Relaxed structures from a DFT study of the gas-phase oxidative addition Mo(CO)5 + SiH2Cl2 → Mo(SiH2Cl)Cl(CO)5

They can include metastable forms and fragments. Learned potentials proposed many of the starting structures.

A free molecule (5 C, 2 Cl, 2 H, 1 Mo, 5 O and 1 Si atoms, singlet), relaxed in ωB97X-D3(BJ):
16
pbc="F F F"
Mo -0.239 0.423 0.396
C -1.294 0.619 -1.386
O -1.93 0.776 -2.31
C -1.147 -1.319 1.03
O -1.686 -2.242 1.412
C 1.711 0.14 0.168
O 2.854 0.057 0.113
C 0.284 2.414 -0.036
O 0.517 3.499 -0.257
C 0.328 0.513 2.413
O 0.577 0.574 3.515
Cl -2.268 1.504 1.292
Si 0.428 -1.475 -1.187
H -0.801 -2.177 -1.632
H 1.337 -2.49 -0.605
Cl 1.328 -0.816 -2.928
